Relaxed structures from a DFT study of the asymmetric 26.5° grain boundary (7 -12 4)/(-13 -6 2) (Σ19) in fluorite CoSi2

They can include metastable forms and reference structures, such as a clean host or a free molecule. Learned potentials proposed many of the starting structures, and made any amorphous part.

A form of the boundary (165 Co and 330 Si atoms), relaxed in r2SCAN:
495
Lattice="8.4046 0 0.0012 1.6809 24.3008 0.0241 2.5759 -2.0837 30.683" pbc="T T T"
Co 2.076 4.505 0.057
Si 1.277 18.22 0.053
Si 3.752 2.935 0.157
Si 4.636 15.074 0.209
Co 6.315 13.507 0.287
Si 7.996 11.95 0.365
Si 8.845 24.097 0.361
Si 2.927 8.811 0.502
Co 2.114 22.516 0.468
Co 4.594 7.239 0.586
Si 3.803 20.954 0.597
Si 6.273 5.676 0.691
Si 7.162 17.821 0.806
Si 1.238 2.533 0.929
Si 2.122 14.677 0.95
Co 8.833 16.238 0.882
Co 2.925 0.95 0.998
Si 5.453 11.54 1.107
Si 6.304 23.697 1.104
Si 8.811 8.402 1.232
Co 7.139 9.975 1.179
Si 9.702 20.537 1.305
Si 3.761 5.264 1.422
Co 2.979 18.969 1.415
Co 5.449 3.696 1.513
Si 4.664 17.41 1.534
Si 7.123 2.132 1.63
Si 7.969 14.266 1.713
Si 2.953 11.15 1.84
Co 1.262 12.711 1.769
Si 3.787 23.276 1.86
Si 6.284 7.99 1.958
Co 5.493 21.715 1.954
Co 7.967 6.416 2.056
Si 7.164 20.127 2.051
Si 1.224 4.835 2.166
Si 2.142 16.987 2.217
Si 4.614 1.721 2.339
Co 3.827 15.427 2.331
Si 5.485 13.854 2.409
Co 6.322 0.154 2.475
Co 2.089 9.167 2.609
Si 8.807 10.735 2.576
Si 9.678 22.873 2.56
Si 3.765 7.586 2.706
Si 4.66 19.734 2.795
Si 7.108 4.452 2.903
Si 7.986 16.563 2.985
Co 6.323 18.158 2.961
Si 2.063 1.3 3.078
Co 8.77 2.859 3.076
Si 2.96 13.452 3.143
Si 6.312 10.313 3.298
Co 4.646 11.888 3.25
Si 7.183 22.473 3.27
Si 1.258 7.182 3.396
Co 8.879 20.864 3.435
Co 2.919 5.607 3.546
Si 2.174 19.304 3.517
Si 4.594 4.052 3.602
Si 5.457 16.191 3.795
Si 7.942 0.892 3.904
Si 8.836 13.053 3.877
Co 7.111 14.593 3.882
Si 3.778 9.894 4.005
Co 2.939 23.622 4.007
Si 7.113 6.778 4.122
Co 5.457 8.323 4.085
Si 4.695 22.088 4.055
Co 9.713 17.31 4.322
Si 8.017 18.868 4.282
Co 3.736 2.096 4.44
Si 2.028 3.683 4.386
Si 2.993 15.787 4.416
Si 5.406 0.531 4.5
Si 1.255 9.514 4.696
Si 6.27 12.624 4.71
Si 2.19 21.618 4.71
Co 7.957 11.079 4.751
Si 4.593 6.361 4.932
Co 3.891 20.106 4.938
Co 6.231 4.77 5.056
Si 5.548 18.476 5.118
Si 7.893 3.162 5.15
Si 8.804 15.35 5.167
Si 2.951 0.117 5.322
Co 2.156 13.826 5.28
Si 3.834 12.21 5.368
Si 7.905 21.165 5.373
Co 8.873 7.527 5.525
Si 7.136 9.041 5.473
Co 6.412 22.872 5.471
Si 2.132 5.944 5.647
Si 2.942 18.163 5.731
Si 5.409 2.769 5.826
Si 8.833 -0.227 6.029
Si 9.714 11.806 5.956
Si 6.315 14.931 6.022
Co 4.563 16.522 5.975
Si 7.99 5.558 6.083
Co 2.937 10.247 6.072
Co 6.918 1.097 6.191
Si 4.672 8.636 6.195
Si 8.882 17.565 6.319
Si 5.565 20.847 6.31
Si 2.794 2.437 6.368
Co 1.127 4.021 6.648
Si 3.873 14.482 6.612
Co 7.312 19.251 6.6
Si 8.366 23.134 6.736
Si 2.182 8.309 6.815
Si 7.07 11.216 6.835
Co 5.464 12.857 7.018
Si 3.05 20.599 6.95
Co 3.83 6.665 7.114
Si 5.371 4.888 7.217
Si 8.574 2.083 7.342
Si 9.798 14.376 7.276
Co 7.939 15.685 7.443
Si 6.129 17.194 7.447
Si 9.057 20.791 7.392
Si 5.406 23.278 7.426
Co 2.009 0.627 7.498
Si 8.002 7.704 7.566
Si 4.387 10.735 7.635
Co 6.346 9.225 7.685
Co 10.241 18.81 7.796
Si 3.435 17.073 7.961
Co 5.539 2.529 8.11
Si 2.451 5.212 8.109
Si 2.629 22.856 8.116
Si 7.324 13.434 8.209
Si 9.539 11.927 8.341
Si 8.275 5.307 8.364
Co 4.666 21.4 8.391
Si 6.33 0.365 8.494
Co 2.895 3.033 8.467
Co 2.245 9.899 8.598
Si 8.316 17.857 8.594
Si 6.119 19.49 8.575
Si 5.503 7.013 8.674
Si 3.86 1.066 8.872
Co 9.911 16.228 8.875
Si 4.748 13.463 9.047
Co 8.846 22.465 8.953
Si 3.041 7.656 9.102
Co 5.79 11.395 9.219
Si 3.616 19.497 9.209
Co 6.326 4.749 9.257
Si 1.35 1.741 9.468
Si 2.083 14.094 9.536
Co 4.987 17.69 9.52
Co 6.341 23.27 9.506
Si 9.065 8.519 9.553
Si 7.233 2.687 9.688
Si 9.559 20.245 9.698
Co 2.186 -0.413 9.784
Co 1.31 6.28 9.831
Si 8.08 15.009 9.795
Si 6.356 9.254 9.95
Si 4.584 3.396 10.034
Si 7.156 21.205 9.961
Si 3.884 10.01 10.163
Co 8.661 12.804 10.179
Si 5.525 15.559 10.182
Co 5.541 1.245 10.421
Si 2.148 4.138 10.405
Co 7.688 19.046 10.356
Si 3.079 16.368 10.488
Si 9.705 10.719 10.588
Si 4.54 21.908 10.562
Co 4.691 7.878 10.656
Si 10.471 22.673 10.658
Si 8.028 4.924 10.825
Co 3.797 14.196 10.919
Si 8.865 17.068 10.938
Si 8.105 23.473 11.027
Si 5.514 5.748 11.121
Si 7.189 11.381 11.095
Co 8.872 2.777 11.222
Co 2.863 20.528 11.153
Si 4.744 12.134 11.315
Si 3.807 -0.02 11.433
Co 8.062 9.288 11.414
Si 2.996 6.467 11.464
Si 6.274 17.741 11.451
Si 3.867 18.519 11.601
Si 1.31 0.641 11.719
Co 7.164 15.711 11.74
Si 8.889 7.185 11.846
Si 2.057 12.906 11.78
Co 3.828 4.361 11.929
Co 6.34 22.169 11.851
Si 9.543 19.265 12.011
Si 7.181 1.454 12.072
Co 3.005 10.852 12.111
Si 7.995 13.637 12.219
Si 6.361 7.962 12.263
Si 4.675 2.241 12.395
Co 10.551 17.247 12.41
Si 7.107 20.064 12.399
Co 8.028 -0.643 12.568
Si 3.828 8.735 12.613
Si 5.458 14.375 12.559
Co 7.195 5.867 12.702
Si 2.162 2.993 12.792
Si 4.617 20.791 12.754
Si 2.972 15.136 12.903
Si 9.736 9.482 12.989
Co 6.317 12.272 12.986
Si 10.507 21.558 13.091
Si 8.026 3.749 13.16
Co 2.986 0.908 13.277
Si 8.857 15.905 13.3
Co 5.444 18.725 13.262
Co 2.159 7.366 13.407
Si 7.216 10.19 13.392
Si 8.012 22.333 13.435
Si 5.505 4.515 13.51
Co 9.695 13.806 13.725
Si 6.319 16.62 13.71
Si 4.62 10.967 13.779
Si 5.486 23.096 13.803
Si 2.996 5.274 13.882
Co 8.819 20.227 13.909
Co 6.341 2.399 13.969
Si 1.312 -0.445 14.131
Si 2.149 11.708 14.119
Si 3.768 17.389 14.06
Co 5.504 8.883 14.188
Si 8.882 6.034 14.261
Si 9.691 18.136 14.402
Si 7.179 0.308 14.487
Si 8.005 12.465 14.548
Co 4.626 15.298 14.484
Si 6.345 6.785 14.632
Co 3.797 21.758 14.635
Co 9.724 3.931 14.69
Si 4.67 1.074 14.842
Si 7.153 18.899 14.793
Co 8.889 10.377 14.949
Si 5.478 13.207 14.92
Si 3.818 7.541 15.004
Si 2.151 1.837 15.212
Co 8.009 16.807 15.233
Si 4.618 19.666 15.178
Co 5.493 -1.027 15.342
Si 2.942 13.968 15.319
Si 9.724 8.279 15.366
Si 8.048 2.581 15.506
Co 4.657 5.441 15.452
Si 10.515 20.41 15.473
Co 3.777 11.87 15.736
Si 8.848 14.706 15.68
Si 7.188 9.041 15.765
Si 7.996 21.173 15.843
Si 5.513 3.348 15.891
Co 2.942 18.317 15.994
Co 8.869 0.489 16.05
Si 4.661 9.782 16.137
Si 6.321 15.462 16.052
Co 8.04 6.949 16.201
Si 5.487 21.939 16.198
Si 2.975 4.111 16.283
Si 3.784 16.213 16.424
Co 7.162 13.365 16.497
Si 8.898 4.858 16.625
Si 10.517 10.54 16.566
Si 11.354 22.693 16.554
Co 6.325 19.848 16.716
Co 3.847 2.021 16.775
Si 9.67 16.973 16.803
Si 7.18 -0.849 16.882
Si 8.046 11.28 16.906
Si 6.347 5.627 16.975
Co 2.971 8.442 16.96
Si 4.654 -0.086 17.249
Si 7.161 17.733 17.174
Si 5.45 12.057 17.293
Co 10.507 14.882 17.277
Co 7.222 3.523 17.423
Si 3.809 6.342 17.384
Co 9.68 21.339 17.407
Si 4.639 18.498 17.524
Si 2.159 0.689 17.594
Co 6.349 9.975 17.699
Si 2.93 12.765 17.696
Si 9.694 7.112 17.782
Si 8.049 1.457 17.93
Si 10.503 19.254 17.893
Co 5.471 16.38 17.982
Si 7.208 7.872 18.126
Si 8.838 13.512 18.071
Co 4.638 22.89 18.116
Si 5.559 2.183 18.286
Co 2.115 5 18.274
Si 7.991 20.006 18.29
Si 6.305 14.285 18.422
Si 4.671 8.61 18.466
Co 9.661 11.395 18.574
Si 5.485 20.793 18.612
Si 3.123 2.982 18.674
Co 6.326 0.079 18.834
Si 3.777 15.063 18.839
Co 8.838 17.887 18.756
Co 5.502 6.536 18.945
Si 10.609 9.341 18.905
Si 11.356 21.607 18.966
Si 8.799 3.729 19.084
Si 6.392 4.507 19.234
Si 9.67 15.78 19.22
Co 4.604 12.959 19.271
Si 8.859 22.267 19.252
Si 7.922 10.113 19.37
Co 9.803 1.72 19.531
Co 3.794 19.47 19.463
Si 5.477 10.867 19.589
Si 7.152 16.499 19.564
Si 4.561 -1.226 19.658
Si 3.801 5.18 19.747
Co 8.869 8.051 19.766
Si 4.638 17.323 19.859
Si 2.195 -0.425 20.027
Co 7.975 14.37 20.028
Si 8.126 0.339 20.123
Si 2.961 11.528 20.097
Si 9.587 5.88 20.197
Co 4.978 3.201 20.329
Si 10.518 18.109 20.279
Co 7.125 21.002 20.263
Si 7.141 6.688 20.503
Co 4.005 9.444 20.505
Si 8.782 12.238 20.522
Si 5.51 1.043 20.724
Si 6.31 12.993 20.735
Si 8.082 18.851 20.65
Si 4.586 7.238 20.889
Co 2.951 15.967 20.853
Co 10.48 22.66 20.901
Si 3.107 2.002 20.986
Si 5.433 19.56 20.996
Si 10.583 8.153 21.148
Si 3.601 13.729 21.132
Co 6.325 -1.023 21.179
Co 7.679 4.557 21.164
Si 11.316 20.506 21.217
Co 6.34 17.499 21.427
Si 9.05 2.75 21.475
Co 6.876 10.852 21.465
Si 7.918 8.784 21.637
Si 9.625 14.591 21.583
Co 3.82 -0.217 21.732
Co 2.755 6.019 21.809
Si 8.806 21.181 21.813
Si 7.163 15.235 22.011
Si 6.547 2.757 22.109
Si 4.35 4.39 22.09
Co 10.421 12.348 22.087
Co 9.771 19.214 22.217
Si 6.336 21.883 22.191
Co 8 0.847 22.294
Si 3.127 10.32 22.344
Si 4.391 16.94 22.32
Si 5.342 8.814 22.476
Si 10.037 -0.609 22.569
Si 10.215 17.035 22.576
Co 7.127 19.719 22.574
Si 9.231 5.174 22.723
Co 2.425 3.437 22.889
Si 8.279 11.512 23.05
Co 6.32 13.022 22.999
Si 4.664 14.543 23.119
Si 6.537 5.054 23.237
Co 4.727 6.562 23.242
Co 10.657 21.621 23.187
Si 7.26 -1.03 23.259
Si 3.609 1.456 23.293
Si 4.092 20.164 23.343
Si 2.867 7.871 23.409
Si 7.295 17.359 23.467
Co 8.836 15.582 23.571
Si 9.616 1.648 23.735
Co 7.202 9.39 23.667
Si 5.596 11.031 23.85
Si 4.3 -0.887 23.949
Si 10.484 13.939 23.87
Co 11.539 18.226 24.037
Co 5.354 2.996 24.085
Si 8.793 7.766 24.072
Si 9.872 19.81 24.317
Si 7.101 1.401 24.375
Si 3.784 4.682 24.366
Si 7.994 13.611 24.489
Co 5.747 21.151 24.493
Co 9.729 12 24.613
Si 4.676 16.689 24.601
Co 8.102 5.725 24.71
Si 6.351 7.316 24.662
Si 2.952 10.442 24.729
Si 3.833 22.474 24.655
Si 7.257 19.478 24.858
Si 9.724 4.085 24.953
Si 10.533 16.303 25.038
Co 6.253 -0.625 25.214
Si 5.53 13.207 25.212
Co 3.793 14.721 25.16
Si 4.761 1.083 25.312
Si 8.832 10.037 25.316
Co 10.51 8.421 25.404
Si 9.715 22.13 25.363
Si 3.862 6.897 25.517
Si 4.773 19.085 25.534
Si 7.118 3.772 25.567
Co 6.435 17.477 25.629
Co 8.775 2.142 25.747
Si 8.073 15.886 25.753
Co 4.709 11.169 25.933
Si 10.476 0.629 25.975
Si 6.396 9.623 25.975
Si 11.411 12.733 25.988
Co 8.93 20.151 26.245
Si 7.26 21.717 26.184
Si 9.673 6.46 26.269
Si 10.638 18.564 26.299
Si 4.649 3.379 26.402
Co 2.953 4.937 26.362
Si 7.97 0.159 26.63
Co 7.209 13.924 26.6
Si 5.553 15.47 26.563
Co 9.727 -1.375 26.678
Si 8.888 12.353 26.68
Co 5.555 7.654 26.802
Si 3.83 9.195 26.807
Si 4.724 21.355 26.78
Si 7.209 6.057 26.89
Co 9.747 16.64 27.138
Si 8.072 18.195 27.083
Co 3.787 1.383 27.249
Si 10.492 2.943 27.168
Si 11.408 15.065 27.289
Si 5.483 -0.226 27.415
Co 8.02 10.359 27.434
Si 6.354 11.934 27.387
Si 9.706 8.795 27.541
Co 3.896 19.388 27.609
Si 10.603 20.947 27.607
Co 6.343 4.089 27.724
Si 4.68 5.685 27.699
Si 5.558 17.796 27.782
Si 8.006 2.513 27.889
Si 8.901 14.662 27.978
Si 2.988 -0.626 28.124
Si 3.859 11.512 28.108
Co 10.577 13.08 28.075
Co 6.344 22.093 28.209
Si 7.181 8.394 28.276
Si 8.052 20.526 28.346
Co 8.839 6.82 28.354
Si 10.524 5.26 28.467
Si 11.442 17.412 28.518
Si 5.502 2.12 28.633
Co 4.699 15.832 28.628
Co 7.173 0.532 28.73
Si 6.382 14.257 28.727
Si 8.879 -1.029 28.825
Si 9.713 11.097 28.845
Co 11.404 9.536 28.916
Si 4.697 7.982 28.972
Si 5.543 20.116 29.055
Si 8.002 4.837 29.151
Co 7.217 18.551 29.171
Co 9.687 3.278 29.269
Si 8.905 16.983 29.263
Si 2.964 1.71 29.379
Co 5.527 12.272 29.505
Si 3.855 13.845 29.453
Si 6.362 -1.449 29.581
Si 7.213 10.708 29.578
Si 10.544 7.571 29.735
Co 9.741 21.297 29.687
Co 3.833 6.009 29.802
Si 11.428 19.714 29.756
Si 5.504 4.427 29.879
Si 6.393 16.571 29.994
Si 8.863 1.293 30.087
Co 8.072 15.008 30.099
Co 10.552 -0.268 30.217
Si 9.739 13.436 30.182
Si 3.821 -1.85 30.323
Si 4.67 10.298 30.319
Co 6.351 8.74 30.398
Si 8.03 7.174 30.475
Si 8.914 19.312 30.527
Si 11.389 4.028 30.632
Co 10.59 17.743 30.628
